Relaxed surfaces of CaNa2Mn2SiV2O12 (I41/acd)

Miller indices refer to the conventional cell with roughly a = 12.0 Å, c = 12.7 Å. A slab's termination, or an adsorbate's site, needn't be the most stable one. Unless it was free, the lattice is the bulk crystal's, which may come from another functional.

A (110) slab with O2H added as an adsorbate (4 Ca, 1 H, 8 Mn, 8 Na, 50 O, 4 Si and 8 V atoms, net moment 3.5 μB), relaxed in r2SCAN with the first 22 atoms held:
83
Lattice="10.5625 0 0 -3.1222 10.0905 0 0 0 23.5213" pbc="T T F"
O 7.867 4.099 6.195
O 0.75 4.088 6.311
Mn -0.854 4.613 6.421
O -0.826 6.263 6.488
Mn 5.47 0.329 6.642
O 6.07 2.101 6.569
Na 1.236 1.804 6.724
O 5.658 7.755 6.651
O 5.43 4.826 6.8
O 9.516 1.692 7.15
V 6.636 3.565 7.195
O 3.155 8.832 7.243
Na -0.437 8.254 7.357
V 5.216 6.43 7.475
O 3.981 0.081 7.818
O 3.434 6.282 7.813
O -2.06 9.924 7.829
Ca 5.366 9.93 7.98
O -1.099 4.198 8.189
Si 2.895 7.743 8.417
Si -0.799 2.588 8.452
Ca 1.118 5.049 8.458
O 1.354 7.42 8.835
O 0.785 2.705 8.932
O 6.824 3.671 8.872
O 5.917 6.391 9.032
V 4.372 0.794 9.344
O 6.087 1.014 9.389
O 3.47 2.27 9.416
O -1.292 7.904 9.438
V -2.233 9.392 9.382
Na 8.153 5.687 9.523
O 8.799 1.895 9.608
O 3.955 8.144 9.608
Na 4.673 4.326 9.655
O 6.632 9.14 9.689
O 2.494 4.753 10.289
Mn 7.189 2.428 10.417
O 1.43 0.455 10.52
Mn 1.897 2.537 10.477
Mn 0.249 7.602 10.477
O -0.135 5.431 10.629
Mn 5.6 7.569 10.622
O 0.907 9.811 10.616
O 5.612 3.032 11.271
O 7.231 6.897 11.334
Na 3.106 9.334 11.31
O 8.208 3.871 11.354
O 1.837 7.395 11.49
Na 9.783 0.688 11.589
O 0.394 2.826 11.61
V 2.567 5.843 11.606
V -0.672 4.2 11.697
O 7.495 1.111 12.048
O 4.219 6.043 12.002
O -0.765 7.721 12.041
O 3.034 2.456 12.085
O 5.229 8.517 12.38
Si 4.582 2.747 12.495
Si 8.203 7.555 12.468
Ca 2.706 0.088 12.575
O -2.677 9.159 12.751
O 2.045 5.198 13.108
O 5.017 1.296 13.203
O -0.731 4.632 13.299
Ca 7.211 4.665 13.32
V 6.773 1.193 13.577
O 4.871 3.91 13.575
O 8.011 6.702 13.802
Na 1.253 3.214 13.913
Mn 3.799 5.467 13.951
V 5.107 8.528 14.091
O 0.985 1.076 14.249
Na -0.203 6.737 14.171
O 7.34 2.529 14.323
O 3.832 9.749 14.411
Mn -2.355 9.538 14.501
O -0.774 8.982 14.631
O 4.614 7.035 14.698
O 6.428 9.11 14.979
O 2.963 4.966 15.497
O 4.025 4.795 16.434
H 4.158 5.707 16.741

A (110) slab with O2H added as an adsorbate (4 Ca, 1 H, 8 Mn, 8 Na, 50 O, 4 Si and 8 V atoms, net moment 3 μB), relaxed in r2SCAN with the first 22 atoms held:
83
Lattice="10.5625 0 0 -3.1222 10.0905 0 0 0 23.5213" pbc="T T F"
O 7.867 4.099 6.195
O 0.75 4.088 6.311
Mn -0.854 4.613 6.421
O -0.826 6.263 6.488
Mn 5.47 0.329 6.642
O 6.07 2.101 6.569
Na 1.236 1.804 6.724
O 5.658 7.755 6.651
O 5.43 4.826 6.8
O 9.516 1.692 7.15
V 6.636 3.565 7.195
O 3.155 8.832 7.243
Na -0.437 8.254 7.357
V 5.216 6.43 7.475
O 3.981 0.081 7.818
O 3.434 6.282 7.813
O -2.06 9.924 7.829
Ca 5.366 9.93 7.98
O -1.099 4.198 8.189
Si 2.895 7.743 8.417
Si -0.799 2.588 8.452
Ca 1.118 5.049 8.458
O 1.36 7.422 8.841
O 0.784 2.697 8.934
O 6.808 3.685 8.873
O 5.898 6.398 9.05
V 4.367 0.782 9.354
O 6.084 1.032 9.439
O 3.474 2.253 9.433
O -1.293 7.895 9.431
V -2.234 9.382 9.378
Na 8.159 5.671 9.51
O 8.787 1.89 9.601
O 3.967 8.139 9.612
Na 4.689 4.316 9.699
O 6.624 9.135 9.673
O 2.498 4.727 10.243
Mn 7.183 2.428 10.431
O 1.42 0.437 10.523
Mn 1.887 2.521 10.481
Mn 0.241 7.591 10.482
O -0.129 5.406 10.647
Mn 5.606 7.575 10.591
O 0.893 9.79 10.614
O 8.199 3.846 11.345
O 7.201 6.91 11.28
Na 3.087 9.302 11.324
O 5.634 3.069 11.365
O 1.83 7.368 11.489
Na 9.78 0.668 11.601
O 0.374 2.799 11.61
V 2.533 5.797 11.578
V -0.679 4.174 11.709
O 4.179 5.962 12.036
O -0.789 7.681 12.035
O 7.492 1.074 12.075
O 3.019 2.428 12.076
O 5.2 8.45 12.294
Si 4.549 2.722 12.53
Si 8.179 7.52 12.453
Ca 2.681 0.063 12.605
O -2.709 9.112 12.746
O 1.979 5.101 13.025
O 4.987 1.255 13.198
O -0.764 4.58 13.318
Ca 7.165 4.58 13.321
V 6.739 1.132 13.582
O 4.773 3.852 13.666
O 7.958 6.624 13.749
Mn 3.71 5.432 13.934
Na 1.186 3.189 13.971
V 5.068 8.458 14.033
O 0.998 1.037 14.22
Na -0.196 6.686 14.213
O 3.762 9.643 14.349
O 7.293 2.456 14.362
Mn -2.381 9.495 14.5
O -0.797 8.926 14.622
O 4.605 6.969 14.668
O 6.349 9.083 14.921
O 2.901 4.943 15.514
O 2.012 6.062 15.725
H 2.584 6.664 16.229

A (110) slab with O2H added as an adsorbate (4 Ca, 1 H, 8 Mn, 8 Na, 50 O, 4 Si and 8 V atoms, net moment 3.6 μB), relaxed in r2SCAN with the first 22 atoms held:
83
Lattice="10.5625 0 0 -3.1222 10.0905 0 0 0 23.5213" pbc="T T F"
O 7.867 4.099 6.195
O 0.75 4.088 6.311
Mn -0.854 4.613 6.421
O -0.826 6.263 6.488
Mn 5.47 0.329 6.642
O 6.07 2.101 6.569
Na 1.236 1.804 6.724
O 5.658 7.755 6.651
O 5.43 4.826 6.8
O 9.516 1.692 7.15
V 6.636 3.565 7.195
O 3.155 8.832 7.243
Na -0.437 8.254 7.357
V 5.216 6.43 7.475
O 3.981 0.081 7.818
O 3.434 6.282 7.813
O -2.06 9.924 7.829
Ca 5.366 9.93 7.98
O -1.099 4.198 8.189
Si 2.895 7.743 8.417
Si -0.799 2.588 8.452
Ca 1.118 5.049 8.458
O 1.355 7.422 8.835
O 0.786 2.708 8.925
O 6.824 3.668 8.872
O 5.914 6.392 9.035
V 4.371 0.799 9.341
O 6.086 1.006 9.371
O 3.463 2.276 9.404
O -1.29 7.904 9.438
V -2.232 9.391 9.382
Na 8.153 5.698 9.525
O 8.798 1.897 9.608
Na 4.653 4.327 9.636
O 3.952 8.142 9.612
O 6.634 9.137 9.686
O 2.489 4.763 10.319
Mn 7.184 2.431 10.407
O 1.427 0.456 10.521
Mn 1.893 2.537 10.472
Mn 0.253 7.597 10.477
O -0.145 5.436 10.605
Mn 5.596 7.563 10.627
O 0.91 9.819 10.617
O 5.593 3.021 11.245
O 8.198 3.888 11.335
Na 3.103 9.341 11.303
O 7.228 6.893 11.35
O 1.837 7.396 11.501
Na 9.778 0.676 11.578
O 0.38 2.828 11.597
V 2.573 5.847 11.642
V -0.682 4.205 11.672
O 7.492 1.139 12.036
O 4.238 6.054 12.019
O -0.762 7.716 12.039
O 3.03 2.454 12.079
O 5.225 8.549 12.365
Si 4.575 2.748 12.478
Si 8.21 7.56 12.474
Ca 2.704 0.088 12.571
O -2.666 9.163 12.75
O 2.063 5.216 13.143
O 5.011 1.309 13.211
O -0.745 4.643 13.274
Ca 7.241 4.689 13.305
V 6.774 1.223 13.568
O 4.889 3.908 13.562
O 8.021 6.72 13.816
Na 1.185 3.211 13.876
Mn 3.881 5.475 13.971
V 5.103 8.564 14.075
Na -0.175 6.733 14.166
O 1.011 1.064 14.255
O 7.34 2.556 14.322
O 3.843 9.796 14.414
Mn -2.342 9.527 14.505
O -0.757 8.977 14.626
O 4.567 7.09 14.675
O 6.433 9.125 14.963
O 2.764 3.683 15.578
O 3.336 4.995 15.648
H 3.526 3.121 15.775

A (110) slab with O2H added as an adsorbate (4 Ca, 1 H, 8 Mn, 8 Na, 50 O, 4 Si and 8 V atoms, net moment 3 μB), relaxed in r2SCAN with the first 22 atoms held:
83
Lattice="10.5625 0 0 -3.1222 10.0905 0 0 0 23.5213" pbc="T T F"
O 7.867 4.099 6.195
O 0.75 4.088 6.311
Mn -0.854 4.613 6.421
O -0.826 6.263 6.488
Mn 5.47 0.329 6.642
O 6.07 2.101 6.569
Na 1.236 1.804 6.724
O 5.658 7.755 6.651
O 5.43 4.826 6.8
O 9.516 1.692 7.15
V 6.636 3.565 7.195
O 3.155 8.832 7.243
Na -0.437 8.254 7.357
V 5.216 6.43 7.475
O 3.981 0.081 7.818
O 3.434 6.282 7.813
O -2.06 9.924 7.829
Ca 5.366 9.93 7.98
O -1.099 4.198 8.189
Si 2.895 7.743 8.417
Si -0.799 2.588 8.452
Ca 1.118 5.049 8.458
O 1.362 7.42 8.844
O 0.785 2.7 8.93
O 6.809 3.687 8.872
O 5.898 6.4 9.048
V 4.37 0.79 9.348
O 6.092 1.013 9.401
O 3.468 2.261 9.424
O -1.287 7.902 9.43
V -2.23 9.388 9.379
Na 8.154 5.678 9.501
O 8.791 1.894 9.604
O 3.968 8.139 9.609
Na 4.659 4.336 9.703
O 6.628 9.141 9.67
O 2.452 4.729 10.324
Mn 7.173 2.416 10.412
O 1.424 0.447 10.521
Mn 1.886 2.531 10.48
Mn 0.244 7.588 10.481
O -0.172 5.41 10.632
Mn 5.607 7.581 10.585
O 0.903 9.8 10.612
O 5.599 3.01 11.284
O 7.205 6.927 11.268
Na 3.087 9.299 11.32
O 8.167 3.843 11.357
O 1.826 7.36 11.504
Na 9.772 0.667 11.594
O 0.361 2.809 11.601
V -0.709 4.174 11.688
V 2.53 5.797 11.664
O 4.188 5.962 12.041
O -0.79 7.684 12.027
O 7.479 1.084 12.072
O 3.016 2.454 12.083
O 5.214 8.469 12.276
Si 8.176 7.534 12.443
Si 4.564 2.716 12.496
Ca 2.689 0.074 12.603
O -2.702 9.126 12.737
O 4.978 1.256 13.197
O 2.008 5.187 13.174
O -0.781 4.587 13.299
Ca 7.236 4.568 13.388
V 6.729 1.12 13.582
O 4.871 3.841 13.615
O 7.957 6.646 13.747
Na 1.135 3.172 13.894
Mn 3.829 5.416 13.982
V 5.087 8.477 14.013
Na -0.209 6.703 14.146
O 1.048 1.031 14.221
O 3.74 9.621 14.319
O 7.298 2.42 14.394
Mn -2.364 9.494 14.494
O 4.675 6.979 14.647
O -0.779 8.918 14.608
O 6.35 9.144 14.895
O 2.704 3.663 15.61
O 3.293 4.966 15.668
H 3.46 3.09 15.807

A (110) slab with O2H added as an adsorbate (4 Ca, 1 H, 8 Mn, 8 Na, 50 O, 4 Si and 8 V atoms, net moment 5 μB), relaxed in r2SCAN with the first 22 atoms held:
83
Lattice="10.5625 0 0 -3.1222 10.0905 0 0 0 23.5213" pbc="T T F"
O 7.867 4.099 6.195
O 0.75 4.088 6.311
Mn -0.854 4.613 6.421
O -0.826 6.263 6.488
Mn 5.47 0.329 6.642
O 6.07 2.101 6.569
Na 1.236 1.804 6.724
O 5.658 7.755 6.651
O 5.43 4.826 6.8
O 9.516 1.692 7.15
V 6.636 3.565 7.195
O 3.155 8.832 7.243
Na -0.437 8.254 7.357
V 5.216 6.43 7.475
O 3.981 0.081 7.818
O 3.434 6.282 7.813
O -2.06 9.924 7.829
Ca 5.366 9.93 7.98
O -1.099 4.198 8.189
Si 2.895 7.743 8.417
Si -0.799 2.588 8.452
Ca 1.118 5.049 8.458
O 1.346 7.414 8.843
O 0.792 2.709 8.926
O 6.821 3.664 8.877
O 5.965 6.366 8.991
V 4.381 0.804 9.331
O 6.087 1.028 9.381
O 3.486 2.287 9.416
V -2.225 9.409 9.392
Na 8.155 5.726 9.537
O -1.275 7.929 9.493
O 8.795 1.894 9.607
Na 4.682 4.352 9.633
O 3.928 8.162 9.598
O 6.657 9.15 9.725
Mn 7.182 2.446 10.405
O 2.508 4.773 10.354
O 1.452 0.481 10.529
Mn 1.916 2.555 10.461
Mn 0.288 7.631 10.496
O -0.134 5.489 10.649
O 0.94 9.813 10.612
Mn 5.631 7.553 10.688
O 5.608 3.059 11.291
O 8.217 3.895 11.291
Na 3.138 9.365 11.277
Na 9.763 0.765 11.529
O 1.866 7.411 11.516
O 0.416 2.85 11.568
V -0.675 4.207 11.648
O 7.347 6.822 11.559
V 2.587 5.858 11.674
O 7.512 1.142 12.041
O 3.039 2.431 12.118
O 4.238 6.065 12.11
O -0.672 7.861 12.143
Ca 2.742 0.089 12.471
Si 4.59 2.753 12.515
Si -2.253 7.595 12.606
O 5.161 8.57 12.606
O -2.69 9.221 12.754
O 5.066 1.317 13.24
Ca 7.284 4.861 13.22
O 2.01 5.237 13.165
O -0.768 4.59 13.26
V 6.843 1.299 13.586
O 4.841 3.916 13.612
Na 1.143 3.152 13.844
O -0.343 1.335 13.975
Mn 3.841 5.461 14.025
Na 0.036 6.516 14.041
O 8.275 6.793 13.976
O 7.321 2.711 14.228
V 5.037 8.582 14.256
Mn -2.824 9.993 14.352
O 3.98 9.972 14.613
O 1.89 0.029 14.729
O 4.343 7.145 14.78
O 6.556 8.922 15.1
O 2.736 3.572 15.564
H 3.53 3.042 15.729
O 3.245 4.908 15.671

A (110) slab (4 Ca, 8 Mn, 8 Na, 48 O, 4 Si and 8 V atoms, net moment 6 μB), relaxed in r2SCAN with the first 22 atoms held:
80
Lattice="10.5625 0 0 -3.1222 10.0905 0 0 0 23.5213" pbc="T T F"
O 7.867 4.099 6.195
O 0.75 4.088 6.311
Mn -0.854 4.613 6.421
O -0.826 6.263 6.488
Mn 5.47 0.329 6.642
O 6.07 2.101 6.569
Na 1.236 1.804 6.724
O 5.658 7.755 6.651
O 5.43 4.826 6.8
O 9.516 1.692 7.15
V 6.636 3.565 7.195
O 3.155 8.832 7.243
Na -0.437 8.254 7.357
V 5.216 6.43 7.475
O 3.981 0.081 7.818
O 3.434 6.282 7.813
O -2.06 9.924 7.829
Ca 5.366 9.93 7.98
O -1.099 4.198 8.189
Si 2.895 7.743 8.417
Si -0.799 2.588 8.452
Ca 1.118 5.049 8.458
O 1.347 7.41 8.843
O 0.796 2.704 8.915
O 6.819 3.662 8.879
O 5.975 6.367 8.982
V 4.392 0.8 9.332
O 6.098 1.028 9.385
O 3.498 2.283 9.428
V -2.225 9.408 9.393
Na 8.152 5.734 9.525
O -1.272 7.93 9.485
O 8.802 1.897 9.615
O 3.929 8.183 9.587
Na 4.689 4.383 9.689
O 6.659 9.146 9.736
Mn 7.184 2.438 10.411
O 2.457 4.729 10.39
O 1.459 0.476 10.535
Mn 1.923 2.549 10.453
Mn 0.288 7.626 10.489
O -0.167 5.488 10.607
O 0.955 9.807 10.613
Mn 5.617 7.533 10.689
O 5.614 3.04 11.306
O 8.213 3.882 11.309
Na 3.146 9.35 11.297
O 0.415 2.848 11.543
O 1.856 7.382 11.522
Na 9.789 0.756 11.551
V -0.673 4.209 11.618
O 7.35 6.827 11.566
V 2.641 5.855 11.666
O 4.318 6.119 11.828
O 7.537 1.115 12.079
O 3.048 2.429 12.15
O -0.677 7.864 12.128
Ca 2.763 0.081 12.465
Si 4.604 2.757 12.544
Si -2.253 7.599 12.61
O 5.168 8.538 12.748
O -2.691 9.222 12.789
O -0.698 4.621 13.226
Ca 7.325 4.857 13.224
O 5.086 1.323 13.267
O 2.191 5.297 13.255
V 6.859 1.311 13.615
O 4.855 3.932 13.621
Na 1.256 3.216 13.684
Mn 4.067 5.62 13.981
Na 0.09 6.579 13.954
O 8.292 6.788 13.978
O -0.032 1.361 14.099
O 7.363 2.73 14.227
V 5.071 8.629 14.39
Mn -2.689 9.937 14.422
O 4.022 10.035 14.701
O -1.09 9.856 14.757
O 4.379 7.215 14.996
O 6.612 8.978 15.19
